Relaxed point defects in Al2WO6 (P-31m)

Each is one defect in a periodic cell, named by the atoms that it adds and removes. Nearby atoms may have rearranged, and its site needn't be the most stable one. Unless it was free, the lattice is the bulk crystal's, which may come from another functional.

Ni in place of one Al atom (Al15NiO48W8, charge -1, atomic moments summing to 2 μB), loosely relaxed in r2SCAN:
72
Lattice="9.5107 0 0 4.7553 8.2365 0 2.3777 -4.1182 8.5473" pbc="T T T"
Al 2.375 1.371 -0.001
Al 7.136 1.373 0
Ni 9.511 2.744 0
Al 4.755 2.75 -0.001
Al 4.757 5.491 -0.001
Al 9.509 5.488 0
Al 7.128 6.86 0
Al 11.893 6.859 0
O 1.578 -0.002 1.023
O 6.325 -0.009 1.022
O 3.974 1.361 1.025
O 6.344 2.75 1.022
O 3.965 4.122 1.027
O 6.335 5.489 1.028
O 11.099 5.483 1.024
O 8.722 6.878 1.024
O 13.479 6.857 1.028
O 8.677 1.296 1.067
O 11.186 2.743 1.069
O 8.675 4.194 1.068
W 4.756 0 2.138
W 9.501 0.004 2.132
W 7.141 4.12 2.132
W 11.888 4.107 2.131
O 5.54 -1.37 3.243
O 3.18 -0.001 3.247
O 5.546 1.362 3.237
O 10.305 1.366 3.246
O 7.917 2.746 3.237
O 10.311 4.119 3.248
O 10.3 -1.369 3.254
O 7.931 -0.008 3.254
O 12.689 2.757 3.261
O 5.551 4.124 3.254
O 7.91 5.49 3.263
O 12.676 5.485 3.254
Al 2.37 -1.375 4.279
Al 7.133 -1.374 4.273
Al 7.135 1.368 4.28
Al 11.895 1.375 4.273
Al 9.507 2.738 4.267
Al 4.766 2.75 4.273
Al 9.504 5.486 4.273
Al 14.263 5.494 4.266
O 3.968 -1.369 5.299
O 8.715 -1.367 5.293
O 6.334 -0.002 5.291
O 11.091 0.004 5.3
O 3.978 1.373 5.285
O 8.721 1.367 5.293
O 6.349 2.744 5.293
O 11.101 2.752 5.3
O 8.711 4.104 5.283
O 13.464 4.12 5.308
O 6.338 5.482 5.31
O 11.096 5.481 5.303
W 4.747 0.004 6.416
W 9.51 -0.012 6.414
W 7.14 4.123 6.415
W 11.889 4.117 6.408
O 3.215 -2.823 7.477
O 7.911 -2.756 7.524
O 5.542 -1.368 7.522
O 10.217 -1.372 7.479
O 7.923 0.006 7.519
O 12.725 0.077 7.478
O 5.553 1.371 7.519
O 10.299 1.366 7.523
O 7.921 2.74 7.518
O 12.676 2.759 7.521
O 10.318 4.113 7.523
O 15.065 4.117 7.524

Ni in place of one Al atom (Al15NiO48W8, charge +1, atomic moments summing to 1.9 μB), loosely relaxed in r2SCAN:
72
Lattice="9.5107 0 0 4.7553 8.2365 0 2.3777 -4.1182 8.5473" pbc="T T T"
Al 2.368 1.377 0.009
Al 7.127 1.368 0.001
Al 4.749 2.745 0.002
Al 4.751 5.488 0
Al 7.134 6.864 0
O 1.574 -0.006 1.03
O 6.326 -0.01 1.024
O 3.97 1.359 1.03
O 6.349 2.751 1.024
O 3.957 4.116 1.031
O 8.726 4.106 1.01
O 6.351 5.477 1.027
O 11.097 5.471 1.018
O 8.724 6.859 1.024
O 13.478 6.856 1.029
O 8.684 1.321 1.057
O 11.134 2.735 1.06
W 4.753 -0.003 2.132
W 9.515 -0.02 2.132
W 7.113 4.115 2.146
W 11.893 4.127 2.146
O 5.548 -1.367 3.243
O 3.183 -0.003 3.246
O 7.94 -0.007 3.25
O 5.548 1.367 3.244
O 10.304 1.363 3.249
O 7.927 2.757 3.245
O 5.564 4.116 3.248
O 7.926 5.473 3.236
O 10.303 -1.374 3.253
O 12.68 2.756 3.251
O 10.317 4.122 3.252
O 12.684 5.483 3.251
Al 2.384 -1.373 4.275
Al 7.136 -1.373 4.273
Al 7.142 1.369 4.253
Al 11.896 1.376 4.274
Al 4.751 2.741 4.273
Al 9.516 2.748 4.271
Al 9.518 5.494 4.274
Al 14.268 5.498 4.292
O 3.975 -1.364 5.295
O 8.722 -1.359 5.299
O 6.339 0.006 5.293
O 11.091 0.003 5.3
O 3.975 1.365 5.294
O 8.72 1.371 5.295
O 6.349 2.758 5.298
O 11.101 2.756 5.301
O 8.704 4.126 5.31
O 13.47 4.12 5.301
O 6.353 5.484 5.301
O 11.103 5.487 5.303
W 4.77 -0.002 6.4
W 9.495 0.013 6.413
W 7.122 4.101 6.401
W 11.886 4.118 6.414
O 7.911 -2.753 7.522
O 3.163 -2.732 7.534
O 5.533 -1.362 7.526
O 10.248 -1.378 7.493
O 7.923 0.005 7.519
O 12.694 0.044 7.484
O 5.545 1.369 7.515
O 10.292 1.366 7.516
O 7.919 2.76 7.519
O 12.674 2.759 7.516
O 10.303 4.125 7.523
O 15.069 4.121 7.523
Ni 11.875 -1.38 8.546
Al 11.886 1.364 8.536
Al 14.264 2.739 8.545

Ni in place of one Al atom (Al15NiO48W8, charge -3), relaxed in r2SCAN:
72
Lattice="9.5107 0 0 4.7553 8.2365 0 2.3777 -4.1182 8.5473" pbc="T T T"
Al 2.371 1.371 0
Ni 9.512 2.744 0.001
Al 4.758 5.492 -0.001
Al 9.507 5.484 0
Al 7.122 6.857 0
Al 11.897 6.855 0.001
O 1.594 0 1.013
O 6.328 -0.009 1.019
O 3.973 1.36 1.025
O 6.335 2.735 1.013
O 3.967 4.125 1.02
O 6.332 5.489 1.02
O 11.089 5.494 1.014
O 8.722 6.878 1.023
O 13.48 6.854 1.022
O 8.671 1.295 1.064
O 11.189 2.737 1.069
O 8.675 4.204 1.07
W 4.759 0 2.143
W 9.501 0.019 2.124
W 7.15 4.109 2.125
W 11.877 4.099 2.122
O 5.542 -1.37 3.241
O 3.181 -0.004 3.243
O 5.547 1.357 3.23
O 7.918 2.736 3.239
O 10.308 -1.377 3.257
O 7.925 0.002 3.259
O 10.314 1.379 3.253
O 12.692 2.751 3.275
O 5.534 4.125 3.26
O 10.301 4.118 3.256
O 7.916 5.496 3.272
O 12.677 5.499 3.264
Al 14.262 5.498 4.248
Al 2.365 -1.381 4.272
Al 7.145 -1.367 4.273
Al 7.139 1.365 4.298
Al 11.896 1.376 4.274
Al 9.499 2.738 4.273
Al 4.769 2.751 4.274
Al 9.499 5.483 4.272
O 3.962 -1.376 5.29
O 8.72 -1.376 5.289
O 6.346 -0.008 5.281
O 11.108 0.004 5.293
O 3.974 1.377 5.271
O 8.719 1.378 5.289
O 6.341 2.729 5.287
O 11.099 2.755 5.304
O 8.719 4.107 5.273
O 13.46 4.124 5.316
O 6.329 5.488 5.308
O 11.096 5.483 5.305
W 4.734 -0.003 6.424
W 9.523 -0.02 6.423
W 7.135 4.136 6.421
W 11.891 4.12 6.404
O 3.223 -2.827 7.476
O 7.912 -2.753 7.527
O 5.548 -1.382 7.532
O 10.213 -1.377 7.482
O 7.92 0.009 7.524
O 12.721 0.084 7.478
O 5.556 1.371 7.526
O 10.308 1.38 7.533
O 7.919 2.737 7.526
O 12.675 2.759 7.521
O 10.319 4.113 7.524
O 15.047 4.116 7.534
Al 9.516 -2.744 8.546
Al 7.131 -1.363 8.546

Ni in place of one Al atom (Al15NiO48W8, charge -2, atomic moments summing to 1 μB), loosely relaxed in r2SCAN:
72
Lattice="9.5107 0 0 4.7553 8.2365 0 2.3777 -4.1182 8.5473" pbc="T T T"
Al 2.376 1.37 0
Al 7.134 1.372 0
Ni 9.509 2.743 0
Al 4.755 2.751 -0.001
Al 4.756 5.491 -0.001
Al 9.508 5.49 -0.001
Al 7.124 6.857 0
Al 11.895 6.858 0
O 1.585 -0.001 1.018
O 6.326 -0.011 1.02
O 3.974 1.36 1.025
O 6.34 2.744 1.017
O 3.966 4.122 1.025
O 6.331 5.488 1.021
O 11.096 5.485 1.02
O 8.719 6.877 1.022
O 13.477 6.853 1.026
O 8.671 1.293 1.064
O 11.191 2.742 1.069
O 8.675 4.205 1.069
W 4.757 -0.002 2.141
W 9.502 0.003 2.135
W 7.138 4.119 2.135
W 11.89 4.11 2.135
O 5.542 -1.371 3.243
O 3.179 -0.001 3.246
O 5.547 1.36 3.233
O 10.311 1.374 3.249
O 7.919 2.741 3.237
O 10.305 -1.374 3.259
O 7.927 -0.003 3.257
O 12.689 2.756 3.267
O 5.537 4.122 3.258
O 10.305 4.119 3.25
O 7.916 5.496 3.268
O 12.679 5.493 3.26
Al 2.369 -1.378 4.277
Al 7.138 -1.37 4.273
Al 7.137 1.369 4.286
Al 11.895 1.376 4.273
Al 4.767 2.75 4.274
Al 9.503 2.739 4.268
Al 9.502 5.486 4.273
Al 14.266 5.495 4.26
O 3.964 -1.372 5.297
O 8.716 -1.371 5.292
O 6.345 -0.003 5.286
O 11.1 0.005 5.299
O 3.976 1.375 5.278
O 8.721 1.373 5.289
O 6.341 2.733 5.289
O 11.1 2.752 5.301
O 8.718 4.106 5.279
O 13.462 4.122 5.311
O 6.334 5.486 5.31
O 11.096 5.484 5.303
W 4.749 0.003 6.412
W 9.509 -0.011 6.41
W 7.138 4.122 6.412
W 11.888 4.119 6.406
O 3.224 -2.827 7.477
O 7.91 -2.754 7.525
O 5.544 -1.373 7.528
O 10.213 -1.375 7.481
O 7.919 0.006 7.52
O 12.725 0.086 7.478
O 5.554 1.372 7.522
O 10.302 1.37 7.526
O 7.92 2.737 7.523
O 12.676 2.76 7.521
O 10.317 4.11 7.524
O 15.059 4.117 7.529

Ni in place of one Al atom (Al15NiO48W8, atomic moments summing to 1 μB), loosely relaxed in r2SCAN:
72
Lattice="9.5107 0 0 4.7553 8.2365 0 2.3777 -4.1182 8.5473" pbc="T T T"
Al 7.145 1.382 0
Al 4.757 2.742 0.006
Ni 9.523 2.754 0.001
Al 4.751 5.491 0.001
Al 9.503 5.494 0.009
Al 7.119 6.857 0
O 1.572 0 1.026
O 6.33 0.005 1.029
O 3.961 1.368 1.028
O 8.722 1.37 1.026
O 11.107 2.739 1.023
O 6.344 2.754 1.026
O 3.946 4.116 1.025
O 6.324 5.491 1.031
O 11.098 5.485 1.031
O 8.717 6.885 1.028
O 13.47 6.877 1.03
O 8.673 4.208 1.079
W 4.751 0 2.136
W 9.52 -0.008 2.142
W 7.132 4.123 2.137
W 11.89 4.136 2.146
O 5.54 -1.364 3.249
O 7.935 0.005 3.248
O 5.535 1.365 3.248
O 10.296 1.367 3.247
O 7.918 2.75 3.239
O 12.668 2.757 3.242
O 10.313 4.121 3.241
O 12.674 5.488 3.247
O 10.294 -1.36 3.25
O 3.177 0.004 3.25
O 5.542 4.129 3.256
O 7.906 5.496 3.266
Al 2.377 -1.373 4.283
Al 7.13 -1.373 4.274
Al 7.128 1.382 4.266
Al 11.887 1.374 4.274
Al 4.759 2.749 4.275
Al 9.508 2.748 4.265
Al 9.501 5.487 4.273
Al 14.268 5.486 4.283
O 3.968 -1.363 5.308
O 8.725 -1.363 5.302
O 6.332 -0.001 5.301
O 11.085 0.001 5.301
O 3.964 1.36 5.307
O 8.724 1.362 5.298
O 6.344 2.739 5.294
O 11.1 2.752 5.299
O 8.71 4.103 5.282
O 13.458 4.115 5.3
O 6.339 5.486 5.31
O 11.098 5.484 5.3
W 4.77 -0.005 6.403
W 9.506 0.016 6.407
W 7.135 4.118 6.412
W 11.883 4.118 6.413
O 3.223 -2.826 7.47
O 7.922 -2.753 7.519
O 5.542 -1.365 7.518
O 10.299 -1.364 7.522
O 7.934 -0.007 7.519
O 12.679 0.016 7.528
O 5.535 1.363 7.524
O 10.295 1.365 7.522
O 7.914 2.734 7.518
O 12.672 2.75 7.521
O 10.319 4.109 7.522
O 15.065 4.12 7.523
Al 4.752 -2.75 8.54
Al 14.262 2.753 8.543

Ni in place of one Al atom (Al15NiO48W8, charge +1), loosely relaxed in HSE06:
72
Lattice="9.5107 0 0 4.7553 8.2365 0 2.3777 -4.1182 8.5473" pbc="T T T"
Al 2.371 1.377 0
Al 7.139 1.375 -0.001
Al 4.757 2.741 0
Ni 9.511 2.744 -0.001
Al 4.752 5.488 0
Al 9.512 5.482 0
Al 7.135 6.864 0
O 1.568 -0.004 1.031
O 6.328 0.002 1.029
O 3.967 1.36 1.03
O 8.724 1.391 1.013
O 11.077 2.737 1.012
O 6.351 2.759 1.034
O 3.941 4.111 1.029
O 8.733 4.103 1.013
O 6.353 5.473 1.031
O 11.106 5.477 1.034
O 8.728 6.868 1.029
O 13.482 6.883 1.029
W 4.752 -0.004 2.131
W 9.538 -0.02 2.148
W 7.103 4.109 2.148
W 11.891 4.149 2.148
O 5.544 -1.357 3.245
O 10.296 -1.366 3.244
O 3.184 -0.002 3.244
O 7.95 0.002 3.238
O 5.533 1.363 3.249
O 10.287 1.356 3.245
O 7.922 2.763 3.247
O 12.657 2.757 3.23
O 5.561 4.116 3.248
O 10.322 4.122 3.243
O 7.92 5.466 3.233
O 12.681 5.478 3.244
Al 7.131 1.374 4.243
Al 2.389 -1.375 4.279
Al 7.134 -1.373 4.274
Al 11.884 1.369 4.273
Al 4.736 2.733 4.274
Al 9.516 2.755 4.267
Al 9.514 5.492 4.273
Al 14.267 5.488 4.304
O 3.977 -1.36 5.304
O 8.732 -1.355 5.308
O 6.33 0.005 5.302
O 11.074 -0.007 5.301
O 3.962 1.345 5.315
O 8.722 1.362 5.303
O 6.346 2.756 5.299
O 11.102 2.757 5.302
O 8.695 4.125 5.312
O 13.458 4.109 5.297
O 6.356 5.477 5.3
O 11.109 5.479 5.301
W 4.784 -0.015 6.398
W 9.508 0.032 6.399
W 7.112 4.095 6.399
W 11.884 4.116 6.416
O 7.922 -2.758 7.516
O 3.165 -2.726 7.532
O 5.541 -1.358 7.512
O 10.322 -1.379 7.533
O 7.948 -0.004 7.518
O 12.666 -0.013 7.534
O 5.532 1.356 7.516
O 10.292 1.359 7.514
O 7.917 2.763 7.515
O 12.672 2.754 7.516
O 10.313 4.122 7.518
O 15.077 4.119 7.513
Al 14.264 2.748 8.546

Ni in place of one Al atom (Al15NiO48W8, atomic moments summing to 1 μB), loosely relaxed in HSE06:
72
Lattice="9.5107 0 0 4.7553 8.2365 0 2.3777 -4.1182 8.5473" pbc="T T T"
Al 7.145 1.382 0
Al 4.759 2.743 0.007
Ni 9.527 2.757 0.001
Al 4.75 5.49 0.001
Al 9.505 5.496 0.007
Al 7.117 6.857 0.001
O 1.566 0 1.028
O 6.325 0.004 1.03
O 3.966 1.364 1.029
O 8.728 1.373 1.022
O 11.104 2.741 1.018
O 6.347 2.759 1.029
O 3.941 4.115 1.027
O 6.323 5.489 1.033
O 11.101 5.483 1.033
O 8.718 6.888 1.028
O 13.473 6.882 1.033
O 8.666 4.215 1.083
W 4.751 0.001 2.136
W 9.519 -0.007 2.142
W 7.129 4.123 2.138
W 11.891 4.136 2.143
O 5.538 -1.361 3.248
O 10.29 -1.355 3.249
O 3.181 0.004 3.249
O 7.939 0.005 3.244
O 5.531 1.362 3.245
O 10.293 1.363 3.244
O 7.916 2.754 3.235
O 12.665 2.761 3.239
O 10.318 4.121 3.237
O 12.671 5.483 3.246
O 5.544 4.13 3.254
O 7.901 5.493 3.266
Al 2.376 -1.373 4.285
Al 7.131 -1.371 4.274
Al 7.127 1.382 4.263
Al 11.886 1.373 4.275
Al 9.508 2.748 4.264
Al 4.76 2.751 4.275
Al 9.498 5.486 4.273
Al 14.269 5.484 4.286
O 3.971 -1.358 5.313
O 8.727 -1.361 5.304
O 6.326 -0.001 5.303
O 11.08 -0.001 5.304
O 3.967 1.355 5.31
O 8.726 1.357 5.3
O 6.348 2.738 5.295
O 11.102 2.756 5.3
O 8.705 4.1 5.282
O 13.453 4.113 5.303
O 6.341 5.482 5.314
O 11.099 5.48 5.3
W 4.77 -0.003 6.405
W 9.507 0.013 6.406
W 7.133 4.116 6.41
W 11.886 4.118 6.413
O 3.226 -2.834 7.466
O 7.919 -2.757 7.518
O 5.54 -1.361 7.515
O 10.305 -1.361 7.527
O 7.939 -0.006 7.516
O 12.68 0.012 7.532
O 5.532 1.359 7.521
O 10.291 1.361 7.521
O 7.911 2.735 7.515
O 12.671 2.755 7.52
O 10.323 4.109 7.521
O 15.072 4.121 7.52
Al 4.755 -2.75 8.542
Al 14.264 2.754 8.542

Ni in place of one Al atom (Al15NiO48W8, charge -1, atomic moments summing to 2 μB), loosely relaxed in HSE06:
72
Lattice="9.5107 0 0 4.7553 8.2365 0 2.3777 -4.1182 8.5473" pbc="T T T"
Al 2.38 1.367 -0.001
Al 7.129 1.369 -0.001
Ni 9.512 2.745 -0.001
Al 4.755 2.754 -0.001
Al 4.756 5.49 -0.001
Al 9.508 5.495 0
Al 7.126 6.859 0
Al 11.896 6.858 0
O 1.573 -0.002 1.024
O 6.321 -0.013 1.025
O 3.978 1.36 1.028
O 6.348 2.754 1.023
O 3.961 4.124 1.031
O 6.334 5.486 1.031
O 11.101 5.477 1.025
O 8.721 6.882 1.027
O 13.482 6.857 1.032
O 8.672 1.286 1.071
O 11.199 2.744 1.074
O 8.667 4.204 1.074
W 4.755 -0.001 2.137
W 9.503 -0.003 2.134
W 7.136 4.123 2.134
W 11.892 4.111 2.135
O 5.537 -1.367 3.241
O 3.185 0 3.246
O 5.543 1.359 3.233
O 10.303 1.362 3.241
O 7.915 2.748 3.231
O 10.315 4.119 3.243
O 10.298 -1.369 3.257
O 7.936 -0.009 3.252
O 12.688 2.761 3.262
O 5.553 4.126 3.254
O 7.906 5.488 3.265
O 12.676 5.484 3.255
Al 2.371 -1.373 4.28
Al 7.133 -1.374 4.273
Al 7.134 1.367 4.279
Al 11.894 1.375 4.273
Al 9.508 2.738 4.266
Al 4.768 2.752 4.273
Al 9.504 5.486 4.273
Al 14.263 5.493 4.268
O 3.97 -1.365 5.303
O 8.716 -1.361 5.295
O 6.332 -0.002 5.291
O 11.087 0.004 5.305
O 3.982 1.37 5.284
O 8.721 1.365 5.289
O 6.351 2.743 5.292
O 11.104 2.756 5.3
O 8.706 4.102 5.281
O 13.459 4.12 5.313
O 6.34 5.48 5.315
O 11.097 5.477 5.305
W 4.752 0.005 6.412
W 9.506 -0.007 6.412
W 7.139 4.116 6.412
W 11.889 4.117 6.41
O 3.22 -2.834 7.472
O 7.906 -2.757 7.521
O 5.539 -1.364 7.521
O 10.205 -1.371 7.475
O 7.926 0.008 7.515
O 12.733 0.088 7.473
O 5.553 1.367 7.516
O 10.296 1.362 7.522
O 7.918 2.74 7.515
O 12.677 2.763 7.518
O 10.322 4.11 7.52
O 15.071 4.118 7.523

Ni in place of one Al atom (Al15NiO48W8, charge -2, atomic moments summing to 1 μB), loosely relaxed in HSE06:
72
Lattice="9.5107 0 0 4.7553 8.2365 0 2.3777 -4.1182 8.5473" pbc="T T T"
Al 7.135 1.372 0.001
Al 7.126 6.859 0.003
O 1.579 0.006 1.019
O 6.329 -0.017 1.02
O 3.984 1.35 1.032
O 6.34 2.752 1.018
O 3.964 4.126 1.048
O 6.325 5.482 1.031
O 11.101 5.484 1.045
O 8.722 6.873 1.018
O 13.493 6.866 1.041
O 8.678 1.288 1.073
O 11.199 2.745 1.09
O 8.656 4.205 1.079
W 4.757 -0.004 2.141
W 9.507 0.003 2.133
W 7.133 4.116 2.132
W 11.89 4.114 2.128
O 5.539 -1.373 3.226
O 3.182 -0.003 3.227
O 7.951 -0.01 3.245
O 5.544 1.354 3.219
O 10.31 1.363 3.245
O 7.905 2.741 3.231
O 10.306 4.122 3.248
O 10.308 -1.366 3.255
O 12.684 2.772 3.259
O 5.549 4.118 3.259
O 7.893 5.476 3.256
O 12.678 5.49 3.262
Al 2.384 -1.373 4.29
Al 7.132 -1.371 4.284
Al 7.126 1.351 4.293
Al 11.905 1.381 4.283
Al 4.755 2.74 4.285
Al 9.506 2.739 4.261
Al 9.499 5.493 4.278
Al 14.263 5.494 4.264
O 3.96 -1.39 5.264
O 8.725 -1.363 5.292
O 6.366 -0.019 5.26
O 11.081 0.004 5.301
O 3.951 1.401 5.255
O 8.725 1.365 5.288
O 6.35 2.743 5.295
O 11.092 2.761 5.302
O 8.699 4.094 5.277
O 13.457 4.129 5.314
O 6.335 5.473 5.314
O 11.097 5.469 5.304
W 4.747 0.007 6.415
W 9.507 -0.008 6.413
W 7.14 4.119 6.413
W 11.889 4.117 6.409
O 3.221 -2.839 7.468
O 7.915 -2.763 7.517
O 10.204 -1.37 7.474
O 7.927 0.009 7.514
O 12.7 0.102 7.506
O 10.286 1.364 7.522
O 7.921 2.744 7.516
O 12.675 2.775 7.519
O 10.322 4.101 7.52
O 15.075 4.125 7.526
O 5.565 -1.397 7.555
O 5.56 1.395 7.555
Al 4.771 -2.74 8.534
Al 7.122 -1.369 8.533
Ni 11.903 -1.358 8.536
Al 7.121 1.371 8.539
Al 11.889 1.373 8.534
Al 14.28 2.737 8.543

Ni in place of one Al atom (Al15NiO48W8, charge -3), loosely relaxed in HSE06:
72
Lattice="9.5107 0 0 4.7553 8.2365 0 2.3777 -4.1182 8.5473" pbc="T T T"
Al 2.372 1.369 0.001
Ni 9.511 2.744 0
Al 4.755 5.489 -0.001
Al 7.119 6.854 -0.001
Al 11.899 6.855 0
O 1.59 -0.002 1.016
O 6.325 -0.011 1.019
O 3.976 1.358 1.027
O 6.338 2.74 1.016
O 3.963 4.124 1.026
O 6.33 5.483 1.021
O 11.091 5.49 1.015
O 8.721 6.878 1.024
O 13.481 6.853 1.025
O 8.667 1.284 1.069
O 11.205 2.742 1.076
O 8.666 4.212 1.076
W 4.759 -0.003 2.137
W 9.5 0.014 2.126
W 7.148 4.111 2.123
W 11.879 4.104 2.126
O 5.539 -1.368 3.24
O 3.188 -0.001 3.239
O 5.546 1.353 3.226
O 10.315 1.376 3.25
O 7.914 2.74 3.237
O 10.308 -1.372 3.257
O 7.929 0.003 3.258
O 12.692 2.758 3.277
O 5.542 4.125 3.257
O 10.303 4.117 3.255
O 7.913 5.494 3.271
O 12.675 5.496 3.264
Al 14.263 5.499 4.243
Al 2.364 -1.378 4.272
Al 7.147 -1.365 4.273
Al 7.14 1.364 4.304
Al 11.898 1.377 4.273
Al 9.5 2.735 4.274
Al 4.773 2.754 4.273
Al 9.497 5.482 4.273
O 3.962 -1.374 5.291
O 8.722 -1.374 5.288
O 6.342 -0.008 5.283
O 11.105 0.007 5.296
O 3.98 1.375 5.269
O 8.724 1.376 5.288
O 6.344 2.734 5.29
O 11.105 2.759 5.307
O 8.714 4.105 5.275
O 13.456 4.125 5.32
O 6.332 5.483 5.309
O 11.097 5.479 5.306
W 4.74 -0.004 6.421
W 9.518 -0.018 6.42
W 7.135 4.133 6.423
W 11.888 4.122 6.409
O 3.225 -2.838 7.47
O 7.909 -2.754 7.528
O 5.545 -1.379 7.532
O 10.2 -1.375 7.477
O 7.921 0.01 7.521
O 12.734 0.094 7.471
O 5.553 1.368 7.521
O 10.305 1.376 7.53
O 7.914 2.738 7.525
O 12.674 2.762 7.52
O 10.318 4.112 7.523
O 15.053 4.116 7.53
Al 9.514 -2.745 8.546
Al 7.131 -1.36 8.546
Al 11.884 1.367 8.546
